Relaxed surfaces of SMg (P4mm)

Miller indices refer to the conventional cell with roughly a = 7.3 Å, c = 26.5 Å. A slab's termination, or an adsorbate's site, needn't be the most stable one. Unless it was free, the lattice is the bulk crystal's, which may come from another functional.

A (001) slab (39 Mg and 39 S atoms), relaxed in r2SCAN with the first 47 atoms held:
78
Lattice="7.3281 0 0 0 7.3281 0 0 0 38.4195" pbc="T T F"
S 1.823 1.823 12.47
S 5.505 1.823 12.47
S 1.823 5.505 12.47
S 5.505 5.505 12.47
Mg 0 0 12.62
Mg 3.664 0 12.575
Mg 0 3.664 12.575
Mg 3.664 3.664 12.605
S 0 0 15.129
S 3.664 0 15.105
S 0 3.664 15.105
S 3.664 3.664 15.101
Mg 1.833 1.833 15.232
Mg 5.495 1.833 15.232
Mg 1.833 5.495 15.232
Mg 5.495 5.495 15.232
S 1.84 1.84 17.749
S 5.488 1.84 17.749
S 1.84 5.488 17.749
S 5.488 5.488 17.749
Mg 3.664 0 17.849
Mg 0 3.664 17.849
Mg 0 0 17.858
Mg 3.664 3.664 17.868
S 0 0 20.316
S 3.664 0 20.405
S 0 3.664 20.405
S 3.664 3.664 20.379
Mg 1.796 1.796 20.532
Mg 5.532 1.796 20.532
Mg 1.796 5.532 20.532
Mg 5.532 5.532 20.532
Mg 3.664 0 23.002
Mg 0 3.664 23.002
Mg 3.664 3.664 23.001
S 1.874 1.874 23.081
S 5.454 1.874 23.081
S 1.874 5.454 23.081
S 5.454 5.454 23.081
Mg 1.796 1.796 25.511
Mg 5.532 1.796 25.511
Mg 1.796 5.532 25.511
Mg 5.532 5.532 25.511
S 3.664 3.664 25.805
S 3.664 0 25.892
S 0 3.664 25.892
S 0 0 26.023
S 1.833 1.833 7.228
S 5.495 1.833 7.228
S 1.833 5.495 7.228
S 5.495 5.495 7.228
Mg 0 0 7.434
Mg 3.664 0 7.428
Mg 0 3.664 7.428
Mg 3.664 3.664 7.437
S 0 0 9.93
S 3.664 0 9.928
Mg 1.83 1.83 9.862
Mg 5.498 1.83 9.862
S 0 3.664 9.928
S 3.664 3.664 9.941
Mg 1.83 5.498 9.862
Mg 5.498 5.498 9.862
Mg 3.664 3.664 28.203
Mg 0 0 28.405
Mg 3.664 0 28.402
Mg 0 3.664 28.402
S 1.858 1.858 28.735
S 5.47 1.858 28.735
S 1.858 5.47 28.735
S 5.47 5.47 28.735
Mg 1.677 1.677 31.133
Mg 5.651 1.677 31.133
Mg 1.677 5.651 31.133
Mg 5.651 5.651 31.133
S 3.664 0 31.527
S 0 3.664 31.527
S 0 0 31.701

A (001) slab (39 Mg and 39 S atoms), relaxed in r2SCAN with the first 46 atoms held:
78
Lattice="7.3281 0 0 0 7.3281 0 0 0 38.3653" pbc="T T F"
S 1.84 1.84 12.439
S 5.488 1.84 12.439
S 1.84 5.488 12.439
S 5.488 5.488 12.439
Mg 0 0 12.548
Mg 3.664 0 12.54
Mg 0 3.664 12.54
Mg 3.664 3.664 12.558
S 0 0 15.006
S 3.664 0 15.096
S 0 3.664 15.096
S 3.664 3.664 15.069
Mg 1.796 1.796 15.222
Mg 5.532 1.796 15.222
Mg 1.796 5.532 15.222
Mg 5.532 5.532 15.222
Mg 3.664 0 17.692
Mg 0 3.664 17.692
Mg 3.664 3.664 17.691
S 1.874 1.874 17.771
S 5.454 1.874 17.771
S 1.874 5.454 17.771
S 5.454 5.454 17.771
Mg 1.796 1.796 20.201
Mg 5.532 1.796 20.201
Mg 1.796 5.532 20.201
Mg 5.532 5.532 20.201
S 3.664 3.664 20.495
S 3.664 0 20.582
S 0 3.664 20.582
S 0 0 20.713
Mg 3.664 3.664 22.88
Mg 0 0 23.136
Mg 3.664 0 23.107
Mg 0 3.664 23.107
S 1.879 1.879 23.406
S 5.449 1.879 23.406
S 1.879 5.449 23.406
S 5.449 5.449 23.406
S 0 0 25.95
S 3.664 0 25.922
Mg 1.714 1.714 25.851
Mg 5.614 1.714 25.851
S 0 3.664 25.922
Mg 1.714 5.614 25.851
Mg 5.614 5.614 25.851
S 1.832 1.832 7.195
S 5.497 1.832 7.195
S 1.832 5.497 7.195
S 5.497 5.497 7.195
Mg 0 0 7.397
Mg 3.664 0 7.395
Mg 0 3.664 7.395
Mg 3.664 3.664 7.393
Mg 1.833 1.833 9.831
Mg 5.495 1.833 9.831
Mg 1.833 5.495 9.831
Mg 5.495 5.495 9.831
S 0 0 9.898
S 3.664 0 9.896
S 0 3.664 9.896
S 3.664 3.664 9.89
Mg 3.664 0 28.483
S 1.862 1.862 28.464
S 5.466 1.862 28.464
Mg 0 3.664 28.483
S 1.862 5.466 28.464
S 5.466 5.466 28.464
Mg 0 0 28.558
Mg 3.664 3.664 28.764
Mg 1.827 1.827 30.984
Mg 5.501 1.827 30.984
Mg 1.827 5.501 30.984
Mg 5.501 5.501 30.984
S 0 0 31.16
S 3.664 0 31.161
S 0 3.664 31.161
S 3.664 3.664 31.282

A (110) slab (78 Mg and 78 S atoms), relaxed in r2SCAN with the first 78 atoms held:
156
Lattice="10.3634 0 0 0 26.5605 0 0 0 22.2595" pbc="T T F"
Mg 5.182 8.094 9.584
S 0 0.014 9.691
Mg 5.182 2.444 9.7
S 0 5.649 9.685
S 0 10.654 9.682
Mg 5.182 13.439 9.74
S 5.182 15.963 9.738
Mg 0 18.725 9.75
S 0 21.243 9.74
Mg 5.182 24.025 9.7
S 5.182 0.014 9.811
Mg 0 2.444 9.801
S 2.591 2.825 9.751
S 7.773 2.825 9.751
Mg 2.591 5.35 9.751
Mg 7.773 5.35 9.751
S 5.182 5.649 9.817
S 2.591 8.165 9.751
S 7.773 8.165 9.751
Mg 2.591 10.74 9.751
S 5.182 10.654 9.819
Mg 7.773 10.74 9.751
S 2.591 13.308 9.751
S 7.773 13.308 9.751
Mg 0 13.439 9.762
S 0 15.963 9.764
Mg 2.591 16.069 9.751
Mg 7.773 16.069 9.751
S 2.591 18.598 9.751
S 7.773 18.598 9.751
Mg 5.182 18.725 9.752
S 5.182 21.243 9.762
Mg 2.591 21.343 9.751
Mg 7.773 21.343 9.751
S 2.591 23.899 9.751
S 7.773 23.899 9.751
Mg 0 24.025 9.802
Mg 2.591 26.496 9.751
Mg 7.773 26.496 9.751
Mg 0 8.094 9.918
S 2.651 0.014 12.342
S 7.713 0.014 12.342
Mg 2.54 2.444 12.342
Mg 7.823 2.444 12.342
S 5.182 2.738 12.342
S 0 2.956 12.342
Mg 5.182 5.123 12.342
Mg 0 5.379 12.342
S 2.657 5.649 12.342
S 7.706 5.649 12.342
Mg 2.424 8.094 12.342
Mg 7.939 8.094 12.342
S 0 8.193 12.342
S 2.659 10.654 12.342
S 7.704 10.654 12.342
Mg 0 10.769 12.342
Mg 5.182 11.04 12.342
S 0 13.267 12.342
Mg 2.58 13.439 12.342
S 5.182 13.448 12.342
Mg 7.784 13.439 12.342
S 2.578 15.963 12.342
S 7.786 15.963 12.342
Mg 0 16.114 12.342
Mg 5.182 16.099 12.342
S 0 18.622 12.342
S 5.182 18.594 12.342
Mg 2.592 18.725 12.342
Mg 7.771 18.725 12.342
S 2.602 21.243 12.342
S 7.762 21.243 12.342
Mg 0 21.351 12.342
Mg 5.182 21.361 12.342
S 0 23.809 12.342
S 5.182 23.873 12.342
Mg 2.54 24.025 12.342
Mg 7.823 24.025 12.342
Mg 5.182 26.494 12.342
S 5.182 8.207 7.002
S 2.434 10.616 7.024
S 7.929 10.616 7.024
S 2.436 5.754 7.052
S 7.927 5.754 7.052
S 5.182 13.223 7.106
S 0 13.518 7.076
S 2.637 15.99 7.093
S 7.727 15.99 7.093
S 0 18.591 7.091
S 5.182 18.663 7.09
S 2.559 21.237 7.111
S 7.804 21.237 7.111
S 5.182 23.747 7.116
S 0 23.849 7.12
S 2.463 26.51 7.105
S 7.9 26.51 7.105
S 0 2.686 7.155
S 5.182 3.008 7.166
Mg 2.674 24.002 7.233
Mg 7.689 24.002 7.233
Mg 2.693 2.314 7.284
Mg 7.67 2.314 7.284
Mg 0 5.048 7.3
Mg 5.182 5.42 7.289
Mg 2.794 8.133 7.285
Mg 7.569 8.133 7.285
Mg 5.182 10.751 7.264
Mg 0 11.134 7.275
Mg 2.622 13.5 7.266
Mg 7.741 13.5 7.266
Mg 0 16.125 7.271
Mg 5.182 16.191 7.268
Mg 2.582 18.753 7.263
Mg 7.782 18.753 7.263
Mg 5.182 21.332 7.263
Mg 0 21.372 7.263
Mg 0 26.436 7.262
Mg 0 2.356 14.744
Mg 5.182 2.508 14.805
Mg 2.555 5.321 14.792
Mg 7.808 5.321 14.792
Mg 2.591 10.742 14.834
Mg 7.772 10.742 14.834
Mg 0 13.393 14.846
Mg 2.588 16.057 14.836
Mg 7.775 16.057 14.836
Mg 0 18.715 14.84
Mg 5.182 18.701 14.836
Mg 2.574 21.327 14.823
Mg 7.79 21.327 14.823
Mg 5.182 23.939 14.818
Mg 0 24.043 14.791
Mg 2.507 26.499 14.81
Mg 7.856 26.499 14.81
S 2.582 2.756 14.929
S 7.781 2.756 14.929
S 5.182 5.526 14.924
Mg 0 8.098 14.872
S 2.678 8.15 14.93
S 7.685 8.15 14.93
S 5.182 10.694 14.909
Mg 5.182 13.441 14.857
S 0 5.61 14.981
S 0 10.706 14.999
S 2.599 13.339 14.981
S 7.764 13.339 14.981
S 0 15.966 14.983
S 5.182 15.993 15.008
S 2.592 18.617 14.993
S 7.771 18.617 14.993
S 0 21.253 15.032
S 5.182 21.267 15.011
S 2.598 23.913 14.988
S 7.765 23.913 14.988
S 5.182 0.012 15.054
Mg 5.182 8.053 15.121
S 0 26.549 15.416
